Relaxed structures from a DFT study of Be on Zn's site at the intrinsic stacking fault on (111) in ZnTe (F-43m)

They can include metastable forms and reference structures, such as a clean host or a free molecule. Learned potentials proposed many of the starting structures, and made any amorphous part.

A guest at one site (BeTe96Zn95), relaxed in r2SCAN:
192
Lattice="12.9704 -7.4884 0 0 14.9769 0 0 0 28.2747" pbc="T T T"
Te 6.486 -3.745 2.634
Te 10.807 -3.743 2.628
Te 0 0 2.629
Te 4.324 0 2.629
Te 8.648 -0.001 2.634
Te 2.162 3.744 2.629
Te 6.487 3.745 2.629
Te 10.808 3.744 2.633
Te 0 7.489 2.634
Te 4.323 7.489 2.634
Te 8.646 7.488 2.633
Te 2.162 11.23 2.629
Zn 8.648 -4.993 3.519
Zn 12.968 -4.991 3.51
Zn 6.485 -1.248 3.516
Zn 10.81 -1.249 3.52
Zn 4.326 2.497 3.511
Zn 8.646 2.495 3.52
Zn 2.162 6.24 3.516
Zn 6.484 6.24 3.519
Zn 10.809 6.241 3.516
Zn 0 9.986 3.52
Zn 4.324 9.986 3.52
Zn 2.162 13.726 3.511
Te 8.65 -4.995 6.169
Te 12.968 -4.991 6.159
Te 6.485 -1.248 6.165
Te 10.813 -1.25 6.169
Te 4.326 2.498 6.159
Te 8.644 2.493 6.169
Te 2.162 6.241 6.165
Te 6.481 6.239 6.169
Te 10.808 6.24 6.165
Te -0.001 9.989 6.169
Te 4.324 9.989 6.169
Te 2.162 13.726 6.159
Zn 8.648 -2.497 7.048
Zn 2.162 1.248 7.025
Zn 8.646 4.992 7.047
Zn 2.162 8.738 7.048
Zn 10.814 -6.244 7.056
Zn 4.324 -2.49 7.056
Zn 6.48 1.245 7.057
Zn 10.809 1.248 7.051
Zn 0.006 4.989 7.056
Zn 4.318 4.99 7.056
Zn 6.485 8.737 7.051
Zn 0 12.487 7.056
Te 10.821 -6.246 9.706
Te 4.322 -2.482 9.707
Te 8.647 -2.496 9.694
Te 2.162 1.248 9.67
Te 6.473 1.243 9.707
Te 10.808 1.248 9.7
Te 0.011 4.984 9.706
Te 4.312 4.984 9.707
Te 8.647 4.992 9.694
Te 2.162 8.737 9.694
Te 6.485 8.737 9.7
Te 0.001 12.495 9.706
Zn 6.483 -3.741 10.584
Zn 10.81 -3.745 10.578
Zn 0.024 0.014 10.614
Zn 4.3 0.014 10.615
Zn 8.643 0 10.584
Zn 2.162 3.717 10.615
Zn 6.484 3.744 10.578
Zn 10.811 3.748 10.584
Zn 0.002 7.485 10.584
Zn 4.322 7.485 10.584
Zn 8.651 7.489 10.584
Zn 2.162 11.234 10.578
Te 6.464 -3.727 13.24
Te 10.802 -3.741 13.233
Te 8.621 0.01 13.24
Te 6.491 3.748 13.234
Te 10.83 3.761 13.24
Te 0.004 7.462 13.24
Te 4.319 7.462 13.24
Te 8.673 7.499 13.24
Te 2.162 11.226 13.233
Te 0.123 0.071 13.281
Te 4.2 0.071 13.282
Te 2.162 3.602 13.282
Zn 10.854 -6.236 14.124
Zn 4.297 -2.46 14.124
Zn 8.638 -2.492 14.126
Be 2.161 1.248 14.118
Zn 10.808 1.248 14.12
Zn 6.44 1.253 14.124
Zn 0.018 4.951 14.124
Zn 4.305 4.951 14.124
Zn 8.655 4.997 14.126
Zn 2.161 8.727 14.126
Zn 6.485 8.737 14.12
Zn 0.026 12.517 14.124
Te 2.162 1.248 16.627
Te 10.811 -6.239 16.778
Te 4.321 -2.494 16.778
Te 8.647 -2.496 16.781
Te 6.483 1.249 16.778
Te 10.809 1.248 16.777
Te 0.001 4.99 16.778
Te 4.323 4.99 16.778
Te 8.647 4.993 16.78
Te 2.162 8.736 16.781
Te 6.485 8.737 16.776
Te 0.002 12.483 16.778
Zn 0.025 0.015 17.628
Zn 4.299 0.014 17.629
Zn 2.162 3.716 17.628
Zn 6.484 -3.744 17.664
Zn 10.809 -3.745 17.666
Zn 8.646 0.001 17.664
Zn 6.485 3.744 17.666
Zn 10.81 3.745 17.664
Zn 0 7.487 17.664
Zn 4.324 7.487 17.664
Zn 8.648 7.489 17.664
Zn 2.162 11.233 17.666
Te 6.482 -3.744 20.31
Te 10.808 -3.744 20.311
Te 0.012 0.007 20.281
Te 4.311 0.007 20.282
Te 8.645 0.002 20.31
Te 2.162 3.73 20.282
Te 6.486 3.745 20.311
Te 10.812 3.745 20.31
Te -0.001 7.485 20.31
Te 4.325 7.486 20.31
Te 8.649 7.491 20.309
Te 2.162 11.232 20.312
Zn 8.645 -4.99 21.194
Zn 2.162 -1.246 21.187
Zn 6.474 -1.242 21.178
Zn 10.806 -1.248 21.194
Zn 0.002 2.495 21.186
Zn 4.322 2.495 21.187
Zn 8.649 2.498 21.194
Zn 2.162 6.227 21.178
Zn 6.488 6.241 21.194
Zn 10.82 6.247 21.177
Zn 0.001 9.982 21.194
Zn 4.322 9.982 21.194
Te 8.646 -4.991 23.842
Te 2.162 -1.247 23.835
Te 6.48 -1.245 23.83
Te 10.807 -1.248 23.842
Te 0.001 2.495 23.835
Te 4.323 2.495 23.835
Te 8.648 2.497 23.842
Te 2.162 6.234 23.83
Te 6.487 6.241 23.842
Te 10.814 6.243 23.83
Te 0 9.983 23.842
Te 4.323 9.983 23.842
Zn 10.81 -6.24 24.722
Zn 4.323 -2.496 24.722
Zn 8.641 -2.493 24.721
Zn 2.162 1.248 24.722
Zn 6.484 1.248 24.722
Zn 10.809 1.248 24.727
Zn 0 4.991 24.722
Zn 4.324 4.991 24.722
Zn 8.653 4.995 24.72
Zn 2.162 8.73 24.721
Zn 6.485 8.736 24.727
Zn 0.001 12.481 24.722
Te 10.809 -6.24 27.371
Te 4.323 -2.497 27.371
Te 8.644 -2.495 27.37
Te 2.162 1.248 27.371
Te 6.485 1.248 27.371
Te 10.809 1.248 27.375
Te 0 4.992 27.371
Te 4.324 4.992 27.371
Te 8.65 4.994 27.37
Te 2.162 8.733 27.37
Te 6.485 8.736 27.375
Te 0 12.48 27.371
Zn 6.485 -3.744 28.259
Zn 10.807 -3.743 28.254
Zn 0 0 28.255
Zn 4.324 0 28.255
Zn 8.646 0 28.259
Zn 2.162 3.744 28.255
Zn 6.488 3.745 28.254
Zn 10.809 3.744 28.259
Zn 0 7.487 28.259
Zn 4.324 7.488 28.259
Zn 8.648 7.489 28.259
Zn 2.162 11.23 28.254

A guest at one site (BeTe96Zn95), relaxed in r2SCAN:
192
Lattice="12.9704 -7.4884 0 0 14.9769 0 0 0 28.2747" pbc="T T T"
Te 6.494 -3.749 2.64
Te 10.809 -3.743 2.636
Te 0 0 2.632
Te 4.325 -0.001 2.636
Te 8.647 0 2.63
Te 2.162 3.745 2.636
Te 6.477 3.739 2.64
Te 10.808 3.744 2.636
Te 0 7.498 2.64
Te 4.324 7.488 2.63
Te 8.646 7.487 2.636
Te 2.163 11.232 2.636
Zn 8.657 -4.998 3.534
Zn 6.488 -1.251 3.516
Zn 2.162 -1.248 3.516
Zn 10.81 -1.245 3.516
Zn 0 2.496 3.516
Zn 4.314 2.491 3.534
Zn 8.644 2.495 3.516
Zn 2.161 6.244 3.516
Zn 6.483 6.238 3.516
Zn 10.809 6.24 3.516
Zn 0 9.995 3.534
Zn 4.327 9.984 3.516
Te 8.668 -5.004 6.187
Te 6.491 -1.252 6.164
Te 2.163 -1.249 6.165
Te 10.81 -1.242 6.164
Te 0 2.497 6.165
Te 4.303 2.484 6.187
Te 8.641 2.493 6.164
Te 2.162 6.247 6.164
Te 6.48 6.236 6.164
Te 10.808 6.24 6.165
Te 0 10.008 6.187
Te 4.33 9.982 6.164
Zn 4.327 -2.498 7.041
Zn 8.653 -2.5 7.049
Zn 6.479 1.245 7.049
Zn 10.809 1.255 7.049
Zn 0.001 4.995 7.041
Zn 4.318 4.988 7.049
Zn 8.645 4.991 7.041
Zn 2.162 8.744 7.049
Zn 6.492 8.733 7.049
Zn 10.833 -6.254 7.083
Zn 2.138 1.234 7.083
Zn 0.001 12.508 7.083
Te 10.931 -6.311 9.741
Te 4.329 -2.5 9.687
Te 8.669 -2.512 9.696
Te 2.04 1.177 9.741
Te 6.461 1.237 9.696
Te 10.812 1.275 9.695
Te 0 4.999 9.687
Te 4.302 4.976 9.696
Te 8.642 4.989 9.687
Te 6.51 8.725 9.696
Te 2.159 8.763 9.696
Te 0 12.622 9.741
Zn 10.836 -3.781 10.576
Zn 6.494 -3.749 10.574
Be 0.001 0 10.575
Zn 4.279 -0.005 10.576
Zn 8.647 0 10.574
Zn 2.135 3.708 10.576
Zn 6.477 3.739 10.574
Zn 10.827 3.785 10.576
Zn 0.001 7.498 10.574
Zn 4.324 7.488 10.574
Zn 8.692 7.483 10.576
Zn 2.144 11.274 10.576
Te 0 0 13.086
Te 6.485 -3.744 13.231
Te 10.81 -3.746 13.231
Te 4.322 -0.001 13.231
Te 8.647 0 13.231
Te 2.161 3.743 13.231
Te 6.485 3.744 13.231
Te 10.809 3.746 13.231
Te 0 7.488 13.23
Te 4.324 7.488 13.231
Te 8.649 7.488 13.231
Te 2.162 11.234 13.231
Zn 10.832 -6.254 14.088
Zn 4.323 -2.496 14.122
Zn 8.647 -2.498 14.123
Zn 2.139 1.235 14.088
Zn 6.485 1.249 14.123
Zn 10.81 1.248 14.123
Zn 0 4.992 14.122
Zn 4.324 4.991 14.123
Zn 8.647 4.992 14.122
Zn 2.161 8.736 14.123
Zn 6.486 8.737 14.123
Zn 0 12.507 14.088
Te 10.819 -6.246 16.751
Te 4.325 -2.497 16.776
Te 8.649 -2.497 16.778
Te 2.152 1.242 16.751
Te 6.484 1.247 16.778
Te 10.809 1.25 16.778
Te 0 4.994 16.776
Te 4.322 4.991 16.778
Te 8.646 4.991 16.776
Te 2.162 8.738 16.778
Te 6.487 8.736 16.778
Te 0 12.493 16.751
Zn 10.812 -3.753 17.655
Zn 6.487 -3.745 17.665
Zn 0 0 17.665
Zn 4.316 0.002 17.655
Zn 8.647 0 17.665
Zn 2.159 3.736 17.655
Zn 6.485 3.744 17.665
Zn 10.815 3.751 17.655
Zn 0.001 7.49 17.665
Zn 4.324 7.488 17.665
Zn 8.656 7.49 17.655
Zn 2.156 11.239 17.655
Te 6.485 -3.744 20.311
Te 10.809 -3.748 20.304
Te 0 0 20.31
Te 4.321 0.001 20.304
Te 8.647 0 20.311
Te 2.162 3.741 20.304
Te 6.486 3.745 20.311
Te 10.812 3.746 20.304
Te 0 7.488 20.311
Te 4.324 7.488 20.311
Te 8.65 7.49 20.304
Te 2.159 11.235 20.304
Zn 8.648 -4.993 21.193
Zn 10.809 -1.252 21.192
Zn 2.162 -1.248 21.194
Zn 6.482 -1.246 21.192
Zn 0 2.496 21.194
Zn 4.323 2.496 21.193
Zn 8.65 2.498 21.192
Zn 2.162 6.237 21.192
Zn 6.489 6.242 21.192
Zn 10.809 6.24 21.194
Zn 0 9.985 21.193
Zn 4.321 9.986 21.192
Te 8.647 -4.993 23.841
Te 2.163 -1.248 23.843
Te 6.484 -1.248 23.841
Te 10.809 -1.25 23.841
Te 0 2.497 23.843
Te 4.323 2.496 23.841
Te 8.648 2.497 23.841
Te 2.162 6.239 23.841
Te 6.487 6.241 23.841
Te 10.808 6.24 23.843
Te 0 9.985 23.841
Te 4.323 9.985 23.841
Zn 10.809 -6.24 24.727
Zn 4.324 -2.496 24.73
Zn 8.646 -2.496 24.725
Zn 2.162 1.248 24.727
Zn 6.486 1.249 24.725
Zn 10.809 1.247 24.725
Zn 0 4.993 24.73
Zn 4.325 4.992 24.725
Zn 8.647 4.992 24.73
Zn 2.162 8.736 24.725
Zn 6.485 8.737 24.725
Zn 0 12.481 24.727
Te 10.809 -6.24 27.376
Te 4.326 -2.497 27.379
Te 8.647 -2.497 27.374
Te 2.162 1.248 27.376
Te 6.485 1.248 27.374
Te 10.809 1.248 27.374
Te 0 4.994 27.38
Te 4.324 4.992 27.374
Te 8.645 4.991 27.38
Te 2.162 8.737 27.374
Te 6.486 8.737 27.374
Te 0 12.48 27.376
Zn 6.489 -3.746 28.265
Zn 10.809 -3.744 28.261
Zn 0 0 28.259
Zn 4.324 0 28.261
Zn 8.647 0 28.257
Zn 2.163 3.744 28.261
Zn 6.482 3.742 28.265
Zn 10.809 3.744 28.261
Zn 0 7.492 28.265
Zn 4.324 7.488 28.257
Zn 8.647 7.489 28.261
Zn 2.162 11.232 28.261

A guest at one site (BeTe96Zn95), relaxed in r2SCAN:
192
Lattice="12.9704 -7.4884 0 0 14.9769 0 0 0 28.2747" pbc="T T T"
Te 6.482 -3.742 2.626
Te 10.809 -3.744 2.626
Te 0.001 0 2.626
Te 4.324 0 2.626
Te 8.648 0 2.632
Te 2.163 3.744 2.626
Te 6.489 3.746 2.626
Te 10.809 3.744 2.626
Te 0.001 7.485 2.626
Te 4.324 7.488 2.632
Te 8.647 7.489 2.626
Te 2.162 11.232 2.626
Zn 8.645 -4.991 3.509
Zn 2.163 -1.248 3.511
Zn 6.485 -1.248 3.515
Zn 10.81 -1.249 3.515
Zn 0.001 2.496 3.511
Zn 4.326 2.497 3.509
Zn 8.648 2.497 3.515
Zn 2.162 6.239 3.515
Zn 6.487 6.241 3.515
Zn 10.809 6.24 3.511
Zn 0.001 9.982 3.509
Zn 4.323 9.985 3.515
Te 8.645 -4.991 6.158
Te 2.163 -1.249 6.159
Te 6.485 -1.249 6.165
Te 10.81 -1.248 6.165
Te 0 2.497 6.159
Te 4.326 2.497 6.158
Te 8.647 2.497 6.165
Te 2.161 6.24 6.165
Te 6.486 6.24 6.165
Te 10.808 6.24 6.159
Te 0 9.982 6.158
Te 4.324 9.985 6.165
Zn 10.807 -6.239 7.039
Zn 8.648 -2.497 7.049
Zn 2.164 1.249 7.039
Zn 6.485 1.247 7.049
Zn 10.809 1.249 7.049
Zn 4.323 4.992 7.049
Zn 2.162 8.737 7.049
Zn 6.486 8.736 7.049
Zn 0 12.478 7.039
Zn 4.323 -2.495 7.051
Zn 0.001 4.991 7.051
Zn 8.649 4.993 7.051
Te 10.807 -6.239 9.687
Te 4.321 -2.495 9.7
Te 8.65 -2.498 9.698
Te 2.164 1.249 9.687
Te 6.483 1.246 9.698
Te 10.809 1.251 9.698
Te 0 4.989 9.7
Te 4.321 4.991 9.698
Te 8.649 4.993 9.7
Te 2.162 8.739 9.698
Te 6.488 8.735 9.698
Te 0 12.478 9.687
Zn 6.486 -3.744 10.583
Zn 10.81 -3.75 10.592
Zn 0 0 10.559
Zn 4.319 0.002 10.592
Zn 8.647 0 10.586
Zn 2.161 3.739 10.592
Zn 6.485 3.744 10.583
Zn 10.813 3.748 10.592
Zn 0 7.488 10.583
Zn 4.324 7.488 10.586
Zn 8.652 7.49 10.592
Zn 2.158 11.236 10.592
Te 6.484 -3.744 13.239
Te 0 0 13.214
Te 8.647 0 13.244
Te 6.487 3.745 13.239
Te 0 7.487 13.239
Te 4.324 7.488 13.244
Te 10.81 -3.759 13.252
Te 4.311 0.006 13.252
Te 2.161 3.73 13.252
Te 10.82 3.752 13.252
Te 8.66 7.495 13.252
Te 2.15 11.24 13.252
Zn 4.322 -2.495 14.13
Zn 8.649 -2.5 14.132
Zn 6.481 1.248 14.132
Zn 10.811 1.251 14.132
Zn 0 4.99 14.129
Zn 4.322 4.989 14.132
Zn 8.649 4.993 14.13
Zn 2.16 8.739 14.132
Zn 6.489 8.736 14.132
Zn 10.833 -6.255 14.164
Zn 2.137 1.233 14.164
Zn 0 12.508 14.164
Te 10.932 -6.312 16.83
Te 4.328 -2.499 16.784
Te 8.667 -2.513 16.786
Te 2.039 1.177 16.83
Te 6.461 1.239 16.787
Te 10.814 1.273 16.787
Te 0 4.997 16.784
Te 4.304 4.975 16.787
Te 8.643 4.99 16.784
Te 6.51 8.728 16.787
Te 2.158 8.762 16.787
Te 0 12.623 16.83
Zn 10.832 -3.782 17.666
Zn 6.492 -3.748 17.668
Be 0.001 0 17.665
Zn 4.28 -0.001 17.666
Zn 8.647 0 17.662
Zn 2.139 3.707 17.666
Zn 6.479 3.74 17.668
Zn 10.83 3.783 17.666
Zn 0 7.496 17.668
Zn 4.324 7.488 17.662
Zn 8.691 7.487 17.666
Zn 2.141 11.271 17.666
Te 0 0 20.158
Te 6.485 -3.744 20.313
Te 10.808 -3.747 20.311
Te 4.322 0.002 20.311
Te 8.647 0 20.309
Te 2.163 3.741 20.311
Te 6.486 3.744 20.314
Te 10.812 3.745 20.311
Te 0 7.488 20.313
Te 4.324 7.488 20.309
Te 8.649 7.49 20.311
Te 2.159 11.233 20.311
Zn 8.647 -4.992 21.196
Zn 2.138 -1.234 21.153
Zn 6.485 -1.247 21.192
Zn 10.809 -1.25 21.192
Zn 0 2.468 21.154
Zn 4.324 2.496 21.196
Zn 8.649 2.496 21.192
Zn 2.163 6.239 21.192
Zn 6.487 6.241 21.192
Zn 10.833 6.254 21.154
Zn 0.001 9.984 21.196
Zn 4.322 9.985 21.192
Te 8.646 -4.992 23.842
Te 10.808 -1.251 23.839
Te 2.15 -1.241 23.809
Te 6.484 -1.246 23.839
Te 0.001 2.482 23.809
Te 4.325 2.496 23.843
Te 8.65 2.496 23.839
Te 2.163 6.237 23.839
Te 6.488 6.243 23.839
Te 10.821 6.247 23.81
Te 0.001 9.984 23.843
Te 4.321 9.985 23.839
Zn 10.812 -6.242 24.716
Zn 4.312 -2.489 24.707
Zn 8.645 -2.496 24.724
Zn 2.16 1.246 24.716
Zn 6.488 1.25 24.725
Zn 10.81 1.245 24.725
Zn 0.001 4.978 24.707
Zn 4.327 4.993 24.725
Zn 8.659 4.999 24.707
Zn 2.162 8.734 24.724
Zn 6.484 8.738 24.724
Zn 0.001 12.484 24.716
Te 10.81 -6.241 27.365
Te 4.318 -2.493 27.359
Te 8.646 -2.496 27.372
Te 2.161 1.247 27.365
Te 6.487 1.249 27.372
Te 10.809 1.246 27.372
Te 0.001 4.986 27.359
Te 4.326 4.993 27.372
Te 8.653 4.995 27.359
Te 2.162 8.735 27.372
Te 6.484 8.738 27.372
Te 0.001 12.482 27.365
Zn 6.48 -3.741 28.25
Zn 10.809 -3.745 28.251
Zn 0.001 0 28.253
Zn 4.323 0.001 28.252
Zn 8.648 0 28.258
Zn 2.162 3.743 28.252
Zn 6.492 3.748 28.251
Zn 10.81 3.745 28.252
Zn 0.001 7.482 28.25
Zn 4.324 7.488 28.258
Zn 8.649 7.489 28.251
Zn 2.161 11.233 28.252

A guest at one site (BeTe96Zn95), relaxed in r2SCAN:
192
Lattice="12.9704 -7.4884 0 0 14.9769 0 0 0 28.2747" pbc="T T T"
Te 6.483 -3.744 2.625
Te 10.808 -3.744 2.627
Te 0.013 0.007 2.596
Te 4.312 0.007 2.596
Te 8.646 0.002 2.625
Te 2.162 3.73 2.596
Te 6.486 3.745 2.627
Te 10.812 3.745 2.625
Te 0 7.486 2.625
Te 4.325 7.486 2.625
Te 8.649 7.49 2.625
Te 2.162 11.232 2.627
Zn 8.646 -4.99 3.51
Zn 2.162 -1.245 3.502
Zn 6.474 -1.241 3.493
Zn 10.807 -1.248 3.51
Zn 0.003 2.495 3.502
Zn 4.321 2.494 3.502
Zn 8.649 2.498 3.51
Zn 2.162 6.227 3.493
Zn 6.488 6.241 3.51
Zn 10.821 6.247 3.493
Zn 0.001 9.982 3.51
Zn 4.323 9.982 3.51
Te 6.48 -1.245 6.146
Te 2.162 6.234 6.145
Te 10.814 6.243 6.145
Te 8.646 -4.992 6.158
Te 2.162 -1.247 6.151
Te 10.808 -1.248 6.158
Te 0.002 2.495 6.151
Te 4.323 2.495 6.151
Te 8.648 2.497 6.158
Te 6.487 6.241 6.158
Te 0.001 9.983 6.158
Te 4.324 9.983 6.158
Zn 10.81 -6.24 7.037
Zn 4.323 -2.495 7.038
Zn 8.642 -2.493 7.036
Zn 2.162 1.248 7.039
Zn 6.484 1.248 7.038
Zn 10.809 1.248 7.043
Zn 0.001 4.991 7.037
Zn 4.324 4.991 7.038
Zn 8.653 4.995 7.036
Zn 2.162 8.731 7.036
Zn 6.486 8.737 7.043
Zn 0.001 12.482 7.038
Te 10.809 -6.241 9.686
Te 4.324 -2.496 9.686
Te 8.645 -2.495 9.685
Te 2.162 1.248 9.687
Te 6.485 1.248 9.686
Te 10.809 1.248 9.691
Te 0.001 4.992 9.686
Te 4.324 4.992 9.686
Te 8.649 4.993 9.685
Te 2.162 8.734 9.685
Te 6.486 8.737 9.691
Te 0 12.481 9.686
Zn 6.486 -3.743 10.579
Zn 10.808 -3.744 10.574
Zn 0 0 10.577
Zn 4.324 0 10.577
Zn 8.646 0 10.579
Zn 2.162 3.744 10.577
Zn 6.487 3.745 10.575
Zn 10.809 3.745 10.579
Zn 0.001 7.488 10.579
Zn 4.323 7.488 10.579
Zn 8.648 7.488 10.579
Zn 2.162 11.232 10.575
Te 6.487 -3.743 13.237
Te 10.81 -3.745 13.233
Te 0 0 13.235
Te 4.324 0 13.235
Te 8.647 -0.002 13.237
Te 2.162 3.745 13.235
Te 6.485 3.744 13.233
Te 10.808 3.745 13.237
Te 0.002 7.489 13.237
Te 4.322 7.489 13.237
Te 8.648 7.487 13.237
Te 2.162 11.233 13.233
Zn 10.809 -6.24 14.13
Zn 4.323 -2.497 14.13
Zn 8.65 -2.498 14.134
Zn 2.162 1.248 14.128
Zn 6.485 1.248 14.13
Zn 10.809 1.248 14.127
Zn 0 4.992 14.13
Zn 4.324 4.992 14.13
Zn 8.644 4.99 14.134
Zn 2.162 8.74 14.134
Zn 6.485 8.736 14.127
Zn 0.001 12.48 14.13
Te 10.808 -6.242 16.787
Te 4.325 -2.496 16.787
Te 8.656 -2.501 16.791
Te 2.162 1.248 16.784
Te 6.486 1.247 16.787
Te 10.809 1.248 16.783
Te 0.001 4.993 16.787
Te 4.323 4.993 16.787
Te 8.639 4.987 16.792
Te 2.162 8.746 16.792
Te 6.486 8.736 16.783
Te -0.001 12.481 16.787
Zn 6.489 -3.745 17.672
Zn 10.819 -3.75 17.689
Zn 0.001 0 17.672
Zn 4.324 0 17.672
Zn 8.65 -0.003 17.672
Zn 2.162 3.744 17.672
Zn 6.476 3.739 17.689
Zn 10.806 3.743 17.672
Zn 0.002 7.491 17.672
Zn 4.323 7.491 17.672
Zn 8.645 7.486 17.672
Zn 2.162 11.244 17.689
Te 10.83 -3.756 20.34
Te 6.491 -3.747 20.318
Te -0.001 -0.001 20.319
Te 4.325 -0.001 20.319
Te 8.652 -0.004 20.318
Te 2.162 3.745 20.319
Te 6.465 3.732 20.341
Te 10.803 3.742 20.318
Te 0.001 7.494 20.318
Te 4.323 7.494 20.318
Te 8.643 7.484 20.318
Te 2.162 11.256 20.34
Zn 8.654 -4.995 21.202
Zn 10.815 -1.252 21.202
Zn 2.162 -1.22 21.237
Zn 6.488 -1.249 21.198
Zn 0.025 2.482 21.236
Zn 4.3 2.482 21.237
Zn 8.641 2.493 21.202
Zn 2.162 6.243 21.197
Zn 6.48 6.236 21.202
Zn 10.807 6.239 21.197
Zn 0.001 9.991 21.202
Zn 4.323 9.991 21.202
Te 8.671 -5.002 23.849
Te 6.489 -1.25 23.844
Te 10.83 -1.264 23.849
Te 8.623 2.486 23.849
Te 2.162 6.245 23.844
Te 6.465 6.225 23.849
Te 10.805 6.238 23.844
Te 0.004 10.01 23.849
Te 4.321 10.01 23.849
Te 2.162 -1.107 23.896
Te 0.122 2.425 23.895
Te 4.202 2.426 23.896
Zn 10.853 -6.242 24.725
Zn 4.304 -2.457 24.725
Zn 8.655 -2.5 24.724
Be 2.162 1.248 24.726
Zn 6.442 1.246 24.725
Zn 10.809 1.248 24.722
Zn 0.024 4.955 24.725
Zn 4.3 4.956 24.725
Zn 8.64 4.988 24.724
Zn 2.162 8.745 24.724
Zn 6.486 8.736 24.722
Zn 0.02 12.519 24.725
Te 2.162 1.248 27.22
Te 10.811 -6.239 27.371
Te 4.322 -2.495 27.371
Te 8.647 -2.496 27.372
Te 6.484 1.249 27.371
Te 10.809 1.248 27.37
Te 0 4.99 27.371
Te 4.324 4.99 27.371
Te 8.647 4.992 27.372
Te 2.162 8.736 27.372
Te 6.486 8.737 27.37
Te 0.002 12.481 27.371
Zn 0.024 0.013 28.215
Zn 4.3 0.013 28.215
Zn 2.162 3.717 28.215
Zn 6.485 -3.744 28.252
Zn 10.809 -3.744 28.255
Zn 8.647 0 28.252
Zn 6.486 3.744 28.255
Zn 10.81 3.744 28.252
Zn 0 7.488 28.252
Zn 4.324 7.488 28.252
Zn 8.648 7.489 28.252
Zn 2.162 11.232 28.255
